Relaxed surfaces of CsTi3O6 (Immm)

Miller indices refer to the conventional cell with roughly a = 3.9 Å, b = 17.0 Å, c = 9.1 Å. A slab's termination, or an adsorbate's site, needn't be the most stable one. Unless it was free, the lattice is the bulk crystal's, which may come from another functional.

A (010) slab (8 Cs, 48 O and 24 Ti atoms, net moment 8 μB), relaxed in r2SCAN+rVV10:
80
Lattice="7.711 0 0 0 8.9432 0 0 0 33.2132" pbc="T T F"
Cs 3.855 2.855 8.458
Cs 0 6.088 8.458
O 1.957 1.52 10.246
O 5.754 1.52 10.246
O 1.928 4.472 10.25
O 5.783 4.472 10.25
O 1.899 7.423 10.246
O 5.812 7.423 10.246
Ti 1.928 0 11.304
Ti 5.783 0 11.304
Ti 1.903 2.987 11.395
Ti 5.808 2.987 11.395
Ti 1.952 5.957 11.395
Ti 5.759 5.957 11.395
O 0 0.004 11.879
O 0 2.991 11.924
O 3.855 2.993 11.897
O 0 5.95 11.897
O 3.855 5.952 11.924
O 3.855 8.939 11.879
O 1.925 1.479 12.882
O 5.786 1.479 12.882
O 1.928 4.472 12.915
O 5.783 4.472 12.915
O 1.93 7.464 12.882
O 5.78 7.464 12.882
Ti 0 1.469 13.404
Ti 3.855 1.48 13.381
Ti 0 7.463 13.381
Ti 3.855 7.474 13.404
Ti 0 4.473 13.472
Ti 3.855 4.47 13.472
O 0 2.958 14.547
O 3.855 2.956 14.54
O 0 5.987 14.54
O 3.855 5.985 14.547
O 3.855 0.006 14.554
O 0 8.938 14.554
Cs 1.932 1.928 16.607
Cs 5.779 1.928 16.607
Cs 1.923 7.015 16.607
Cs 5.788 7.015 16.607
O 3.855 0.006 18.659
O 0 2.958 18.666
O 3.855 2.956 18.673
O 0 5.987 18.673
O 3.855 5.985 18.666
O 0 8.938 18.659
Ti 0 4.473 19.742
Ti 3.855 4.47 19.742
Ti 0 1.469 19.809
Ti 3.855 1.48 19.832
Ti 0 7.463 19.832
Ti 3.855 7.474 19.809
O 1.925 1.479 20.331
O 5.786 1.479 20.331
O 1.928 4.472 20.298
O 5.783 4.472 20.298
O 1.93 7.464 20.331
O 5.78 7.464 20.331
O 0 0.004 21.334
O 0 2.991 21.29
O 3.855 2.993 21.316
O 0 5.95 21.316
O 3.855 5.952 21.29
O 3.855 8.939 21.334
Ti 1.903 2.987 21.818
Ti 5.808 2.987 21.818
Ti 1.952 5.957 21.818
Ti 5.759 5.957 21.818
Ti 1.928 0 21.909
Ti 5.783 0 21.909
O 1.957 1.52 22.967
O 5.754 1.52 22.967
O 1.928 4.472 22.963
O 5.783 4.472 22.963
O 1.899 7.423 22.967
O 5.812 7.423 22.967
Cs 3.855 2.855 24.755
Cs 0 6.088 24.755

A (021) slab (8 Cs, 48 O and 24 Ti atoms, net moment 2.8 μB), relaxed in r2SCAN+rVV10:
80
Lattice="3.8555 0 0 0 24.5617 0 0 0 28.0702" pbc="T T F"
O 0 2.598 8.347
O 1.928 4.356 8.515
O 0 6.473 8.53
Ti 0 4.603 8.632
O 1.928 0.432 8.68
Ti 1.928 2.116 8.784
Cs 0 22.866 9.092
O 1.928 15.753 9.252
O 0 17.53 9.378
O 1.928 19.683 9.384
Ti 1.928 17.802 9.505
Ti 0 15.298 9.691
Cs 1.928 11.205 9.821
O 0 13.595 9.775
Ti 0 7.021 10.257
O 0 8.854 10.518
O 1.928 2.594 10.582
Ti 1.928 4.46 10.638
O 0 4.796 10.574
O 1.928 6.597 10.658
Ti 1.928 20.194 11.15
O 1.928 22.027 11.336
O 1.928 18.014 11.444
O 0 15.801 11.472
Ti 0 17.666 11.526
O 0 19.814 11.509
O 0 6.977 12.402
Ti 0 9.106 12.389
Cs 1.928 13.817 12.528
O 1.928 4.768 12.624
O 0 10.969 12.579
Cs 0 1.874 12.722
Ti 1.928 6.556 12.753
O 1.928 8.751 12.751
Ti 1.928 22.38 13.19
O 1.928 20.215 13.268
O 0 18.041 13.461
O 1.928 24.207 13.465
Ti 0 19.826 13.629
O 0 21.985 13.578
Ti 0 11.249 14.441
O 0 9.09 14.492
O 1.928 6.867 14.605
O 0 13.033 14.61
O 1.928 10.859 14.802
Ti 1.928 8.695 14.88
Cs 0 4.638 15.348
O 1.928 22.323 15.319
Ti 1.928 24.519 15.317
O 1.928 1.745 15.446
Cs 1.928 17.258 15.542
O 0 20.105 15.491
Ti 0 21.969 15.681
O 0 24.097 15.668
Ti 0 13.409 16.545
O 0 11.26 16.561
O 1.928 13.061 16.626
O 0 15.273 16.598
O 1.928 9.047 16.734
Ti 1.928 10.881 16.92
Ti 1.928 2.052 17.432
O 1.928 24.477 17.412
O 0 1.717 17.496
O 1.928 3.918 17.489
O 0 22.221 17.552
Ti 0 24.054 17.814
Cs 1.928 19.869 18.249
O 0 17.479 18.295
Ti 0 15.776 18.379
Ti 1.928 13.272 18.566
O 1.928 11.392 18.686
O 0 13.544 18.692
O 1.928 15.321 18.818
Cs 0 8.208 18.978
Ti 1.928 4.397 19.286
Ti 0 1.91 19.438
O 1.928 6.081 19.39
O 0 0.04 19.54
O 1.928 2.157 19.556
O 0 3.914 19.723

A (110) slab (6 Cs, 36 O and 18 Ti atoms, net moment 6 μB), relaxed in r2SCAN+rVV10:
60
Lattice="8.9432 0 0 -4.4716 8.6346 0 0 0 27.6545" pbc="T T F"
Cs 3.04 0.118 8.227
O -0.04 3.625 9.111
O 3.003 3.628 9.095
O 6.009 3.656 9.114
O -2.874 6.212 9.235
O -0.056 6.195 9.278
O 2.977 6.215 9.345
Ti 1.49 5.078 9.356
Ti 4.497 5.145 9.398
Ti -1.477 4.968 9.454
O 1.523 1.62 10.504
O 4.468 1.612 10.534
O 7.448 1.696 10.628
Ti 0.054 2.689 10.732
Ti 5.918 2.731 10.737
Ti 3 2.811 10.728
O 1.491 4.202 11.174
O 4.473 4.216 11.187
O -1.489 4.41 11.192
Cs 1.96 7.778 11.701
Cs -2.043 7.721 11.925
O 5.978 2.833 12.741
O 0.006 2.795 12.761
O 2.977 2.773 12.788
Ti -1.463 4.242 13.19
Ti 1.487 4.233 13.166
Ti 4.497 4.287 13.184
O 2.969 5.338 13.406
O 5.935 5.349 13.494
O 0.046 5.356 13.468
O 1.502 0.714 14.249
O 4.425 0.696 14.187
O 7.48 0.703 14.16
Ti -0.026 1.766 14.471
Ti 2.985 1.82 14.488
Ti 5.935 1.811 14.465
O -1.506 3.219 14.914
O 1.495 3.279 14.867
O 4.466 3.258 14.894
Cs 2.043 6.966 15.73
Cs -1.96 6.909 15.954
O 5.961 1.643 16.463
O -0.002 1.837 16.468
O 2.98 1.85 16.48
Ti 1.472 3.241 16.927
Ti -1.447 3.321 16.917
Ti 4.418 3.363 16.923
O 5.966 4.357 17.027
O 0.004 4.441 17.121
O 2.948 4.432 17.15
Ti 5.948 1.084 18.2
Ti -0.025 0.908 18.257
Ti 2.982 0.974 18.298
O -2.977 8.472 18.309
O 0.056 8.492 18.376
O 2.874 8.475 18.419
O 4.511 2.427 18.543
O 7.406 2.396 18.54
O 1.468 2.424 18.559
Cs 1.431 5.935 19.427

A (141) slab (8 Cs, 48 O and 24 Ti atoms, net moment 4 μB), relaxed in r2SCAN+rVV10:
80
Lattice="9.7388 0 0 -1.8167 10.9991 0 0 0 27.8744" pbc="T T F"
O 7.971 1.313 8.304
O 5.915 3.956 8.449
Cs 5.293 6.763 8.647
Ti 6.791 2.628 9.053
O 6.663 9.43 9.117
O 0.909 0.228 9.273
Ti 5.555 10.831 9.61
Ti 9.386 1.695 9.667
O -0.257 8.473 9.907
O 5.915 1.224 9.992
O 8.18 3.158 10.132
Ti -1.56 9.696 10.17
O 1.824 10.533 10.173
O 1.201 2.543 10.303
Cs 0.414 5.478 10.254
Ti 2.251 1.003 10.624
O 2.45 7.739 10.794
O 4.497 9.739 10.912
O 8.654 0.516 10.95
Ti 1.139 9.018 11.058
Ti 4.946 0.308 11.441
O 5.201 7.002 11.613
O -0.322 10.464 11.675
O 3.668 1.566 11.782
O 7.305 9.001 11.833
Cs 5.504 4.011 12.003
Ti 3.836 8.212 11.961
Ti 5.839 10.483 12.325
O 7.947 6.177 12.506
O 2.433 9.74 12.549
O 6.347 0.714 12.718
O 0.34 8.178 12.726
Ti 6.59 7.421 12.805
Cs 9.125 2.869 13.112
Ti -1.124 9.761 13.346
O 0.936 5.415 13.365
O 5.176 8.927 13.424
O 3.046 7.407 13.617
Ti -0.415 6.641 13.694
O 7.286 10.909 13.652
O 3.689 4.649 14.222
Ti 1.651 8.917 14.181
O 7.929 8.151 14.257
Ti 2.36 5.796 14.528
O 5.799 6.631 14.45
O 0.3 10.143 14.509
Cs 3.667 1.689 14.762
O 0.896 7.38 15.148
Ti 4.384 8.136 15.069
O 6.444 3.844 15.156
O 8.542 5.818 15.325
O 3.028 9.381 15.368
Ti 5.136 5.074 15.549
Cs 7.288 0.548 15.871
Ti 7.139 7.346 15.913
O 3.67 6.557 16.042
O 9.123 2.993 16.093
O 1.558 5.093 16.199
O 5.773 8.555 16.262
Ti 7.846 4.251 16.434
Ti 0.097 6.539 16.817
O 4.137 4.042 16.924
O 6.478 5.819 16.962
O -1.214 7.818 17.08
Ti 0.801 3.556 17.25
O 1.852 2.015 17.571
Cs 0.822 10.08 17.621
O 4.611 1.401 17.743
O -0.588 5.025 17.701
Ti 2.796 5.861 17.704
O 6.876 3.335 17.882
O 1.493 7.085 17.967
Ti 3.405 2.863 18.207
Ti 5.419 4.726 18.264
O 2.143 4.33 18.601
Ti 6 1.931 18.821
O 4.312 6.128 18.758
Cs 5.681 8.795 19.227
O 6.877 0.603 19.425
O 4.82 3.245 19.571

A (130) slab (8 Cs, 48 O and 24 Ti atoms, net moment 8 μB), relaxed in r2SCAN+rVV10:
80
Lattice="8.9432 0 0 -4.4716 10.212 0 0 0 28.0802" pbc="T T F"
O 0 9.671 8.328
O -2.961 9.668 8.36
O 2.961 9.668 8.36
O 4.472 7.231 8.99
O -1.499 7.289 9.018
O 1.499 7.289 9.018
Ti 2.994 0.589 9.102
Ti 5.95 0.589 9.102
Ti 0 0.726 9.144
Cs 2.519 4.557 9.147
Cs 6.424 4.557 9.147
O 1.548 1.798 9.375
O 4.472 1.766 9.427
O 7.395 1.798 9.375
Ti -3.017 8.243 9.542
Ti 0 8.201 9.542
Ti 3.017 8.243 9.542
O 4.472 9.438 10.49
O -1.482 9.556 10.532
O 1.482 9.556 10.532
O -2.967 7.542 11.449
O 0 7.539 11.439
O 2.967 7.542 11.449
O -1.52 5.062 11.962
O 1.52 5.062 11.962
O 4.472 5.057 11.952
Cs 2.511 2.2 12.329
Cs 6.432 2.2 12.329
Ti -1.47 8.719 12.335
Ti 1.47 8.719 12.335
Ti 4.472 8.786 12.385
Ti 0 5.913 12.628
Ti 2.995 5.976 12.657
Ti 5.948 5.976 12.657
O -2.981 9.651 13.018
O 0 9.652 13.04
O 2.981 9.651 13.018
O -1.486 7.156 13.582
O 1.486 7.156 13.582
O 4.472 7.188 13.571
O 0 5.207 14.509
O 2.986 5.239 14.498
O 5.958 5.239 14.498
O 4.472 2.744 15.04
O 1.491 2.744 15.062
O 7.453 2.744 15.062
Ti -1.477 6.419 15.423
Ti 1.477 6.419 15.423
Ti 4.472 6.482 15.452
Ti 0 3.609 15.695
Ti 3.002 3.677 15.745
Ti 5.941 3.677 15.745
Cs -1.96 10.196 15.752
Cs 1.96 10.196 15.752
O -2.952 7.333 16.118
O 0 7.339 16.129
O 2.952 7.333 16.118
O -1.505 4.853 16.631
O 1.505 4.853 16.631
O 4.472 4.857 16.641
O 2.99 2.84 17.548
O 5.953 2.84 17.548
O 0 2.957 17.59
Ti -1.454 4.153 18.538
Ti 1.454 4.153 18.538
Ti 4.472 4.195 18.538
O 1.548 0.385 18.705
O 4.472 0.418 18.653
O 7.395 0.385 18.705
Ti 0 1.457 18.936
Cs -1.952 7.838 18.933
Cs 1.952 7.838 18.933
Ti 2.994 1.595 18.978
Ti 5.95 1.595 18.978
O 2.973 5.106 19.062
O 5.97 5.106 19.062
O 0 5.165 19.09
O 1.51 2.728 19.72
O 7.433 2.728 19.72
O 4.472 2.725 19.753

A (001) slab (6 Cs, 36 O and 18 Ti atoms, net moment 1.2 μB), relaxed in r2SCAN+rVV10:
60
Lattice="3.8555 0 0 0 16.8332 0 0 0 31.239" pbc="T T F"
Cs 1.928 8.417 7.526
O 0 6.399 8.308
O 0 10.434 8.308
Ti 0 5.37 9.629
Ti 0 11.463 9.629
O 1.928 4.705 9.675
O 1.928 12.128 9.675
O 0 3.618 11.065
O 0 13.216 11.065
O 0 6.363 11.204
O 0 10.47 11.204
Ti 1.928 3.562 11.292
Ti 1.928 13.271 11.292
O 1.928 2.17 12.593
Ti 0 5.139 12.592
Ti 0 11.695 12.592
O 1.928 14.663 12.593
O 1.928 4.83 12.778
Cs 1.928 8.417 12.823
O 1.928 12.003 12.778
Cs 0 0 13.555
O 0 3.65 14.122
O 0 13.183 14.122
Ti 1.928 3.152 14.167
O 0 6.319 14.152
O 0 10.514 14.152
Ti 1.928 13.681 14.167
O 1.928 1.976 15.619
O 1.928 4.659 15.619
Ti 0 5.293 15.619
Ti 0 11.541 15.619
O 1.928 12.174 15.619
O 1.928 14.857 15.619
Ti 1.928 3.152 17.072
O 0 3.65 17.117
O 0 6.319 17.087
O 0 10.514 17.087
O 0 13.183 17.117
Ti 1.928 13.681 17.072
Cs 0 0 17.684
Cs 1.928 8.417 18.416
O 1.928 4.83 18.461
O 1.928 12.003 18.461
O 1.928 2.17 18.646
Ti 0 5.139 18.646
Ti 0 11.695 18.646
O 1.928 14.663 18.646
Ti 1.928 3.562 19.947
Ti 1.928 13.271 19.947
O 0 6.363 20.035
O 0 10.47 20.035
O 0 3.618 20.174
O 0 13.216 20.174
O 1.928 4.705 21.564
Ti 0 5.37 21.61
Ti 0 11.463 21.61
O 1.928 12.128 21.564
O 0 6.399 22.931
O 0 10.434 22.931
Cs 1.928 8.417 23.713

A (011) slab (4 Cs, 24 O and 12 Ti atoms, net moment 1.7 μB), relaxed in r2SCAN+rVV10 with the first 16 atoms held:
40
Lattice="3.8555 0 0 1.9277 9.5307 0 0 0 31.4377" pbc="T T F"
O 1.928 0.289 12.731
O 1.928 5.307 13.414
Cs 3.855 3.001 13.47
O 3.855 7.461 13.984
Ti 1.928 6.967 14.247
Ti 3.855 9.486 14.579
O 1.928 9.042 14.824
O 1.928 1.664 15.35
O 1.928 6.728 16.088
O 3.855 8.881 16.613
Ti 1.928 8.436 16.859
Ti 1.928 1.425 17.191
O 3.855 0.931 17.454
O 1.928 3.084 18.023
Cs 3.855 5.391 17.968
O 1.928 8.103 18.706
O 1.928 2.567 8.311
O 3.855 4.707 8.685
Ti 1.928 4.117 8.925
O 1.928 6.309 9.458
Ti 3.855 6.452 9.625
Cs 3.855 1.079 9.892
O 3.855 8.272 10.156
O 1.928 3.896 10.797
Ti 1.928 5.621 11.503
O 3.855 5.99 11.523
Ti 3.855 8.13 11.992
O 1.928 7.666 12.196
O 1.928 0.726 19.242
Ti 3.855 0.262 19.445
O 3.855 2.402 19.915
Ti 1.928 2.771 19.935
O 1.928 4.496 20.641
O 3.855 0.12 21.282
Cs 3.855 7.312 21.546
Ti 3.855 1.94 21.813
O 1.928 2.082 21.98
Ti 1.928 4.275 22.512
O 3.855 3.685 22.753
O 1.928 5.824 23.127

A (110) slab (6 Cs, 36 O and 18 Ti atoms, net moment 6 μB), relaxed in r2SCAN+rVV10:
60
Lattice="8.9432 0 0 -4.4716 8.6346 0 0 0 26.7396" pbc="T T F"
O 1.54 2.64 8.011
O 7.403 2.64 8.011
O 4.472 2.571 8.174
Ti 0 3.601 8.497
Ti 2.998 3.659 8.568
Ti 5.945 3.659 8.568
O 4.472 5.056 8.84
O -1.514 5.081 8.871
O 1.514 5.081 8.871
Cs 2.398 0.041 9.331
Cs 6.545 0.041 9.331
O 0 3.646 10.481
O 2.983 3.586 10.466
O 5.96 3.586 10.466
Ti -1.457 5.121 10.72
Ti 1.457 5.121 10.72
Ti 4.472 5.171 10.756
O -2.976 6.213 11.04
O 2.976 6.213 11.04
O 0 6.265 11.039
O 1.503 1.588 11.923
O 7.44 1.588 11.923
O 4.472 1.57 11.956
Ti 0 2.638 12.216
Ti 2.994 2.688 12.234
Ti 5.949 2.688 12.234
O -1.497 4.162 12.534
O 1.497 4.162 12.534
O 4.472 4.179 12.525
Cs -1.922 7.774 13.37
Cs 1.922 7.774 13.37
O 0 2.734 14.214
O 2.974 2.751 14.205
O 5.969 2.751 14.205
Ti -1.478 4.225 14.506
Ti 1.478 4.225 14.506
Ti 4.472 4.275 14.524
O 0 5.343 14.783
O 2.969 5.325 14.816
O 5.974 5.325 14.816
O 4.472 0.648 15.7
O 1.495 0.7 15.7
O 7.448 0.7 15.7
Ti 0 1.742 15.984
Ti 3.014 1.792 16.02
Ti 5.929 1.792 16.02
O -1.488 3.327 16.274
O 1.488 3.327 16.274
O 4.472 3.268 16.259
Cs -2.074 6.872 17.408
Cs 2.074 6.872 17.408
O 2.958 1.832 17.869
O 5.986 1.832 17.869
O 0 1.857 17.899
Ti -1.474 3.254 18.172
Ti 1.474 3.254 18.172
Ti 4.472 3.312 18.242
O 0 4.342 18.566
O 2.932 4.273 18.728
O 6.011 4.273 18.728
